Relaxed surfaces of CuNi6O12 (I-4m2)

Miller indices refer to the conventional cell with roughly a = 5.6 Å, c = 23.9 Å. A slab's termination, or an adsorbate's site, needn't be the most stable one. Unless it was free, the lattice is the bulk crystal's, which may come from another functional.

A (001) slab (2 Cu, 12 Ni and 24 O atoms, net moment 2 μB), relaxed in r2SCAN:
38
Lattice="5.6169 0 0 0 5.6169 0 0 0 24.3172" pbc="T T F"
O 0 1.627 7.135
O 0 3.99 7.135
Ni 1.388 2.808 7.321
Ni 4.229 2.808 7.321
O 2.808 1.58 7.41
O 2.808 4.037 7.41
Cu 0 0 7.962
O 1.542 0 9.299
O 4.075 0 9.299
Ni 2.808 1.429 9.256
O 1.603 2.808 9.277
O 4.014 2.808 9.277
Ni 2.808 4.188 9.256
O 2.808 1.214 11.107
O 2.808 4.403 11.107
Ni 1.4 0 11.191
Ni 4.217 0 11.191
O 0 1.233 11.281
O 0 4.384 11.281
O 1.233 0 13.036
O 4.384 0 13.036
Ni 0 1.4 13.126
Ni 0 4.217 13.126
O 1.214 2.808 13.21
O 4.403 2.808 13.21
O 0 1.542 15.018
O 2.808 1.603 15.04
O 2.808 4.014 15.04
O 0 4.075 15.018
Ni 1.429 2.808 15.061
Ni 4.188 2.808 15.061
Cu 0 0 16.356
O 1.58 2.808 16.907
O 4.037 2.808 16.907
Ni 2.808 1.388 16.996
Ni 2.808 4.229 16.996
O 1.627 0 17.182
O 3.99 0 17.182
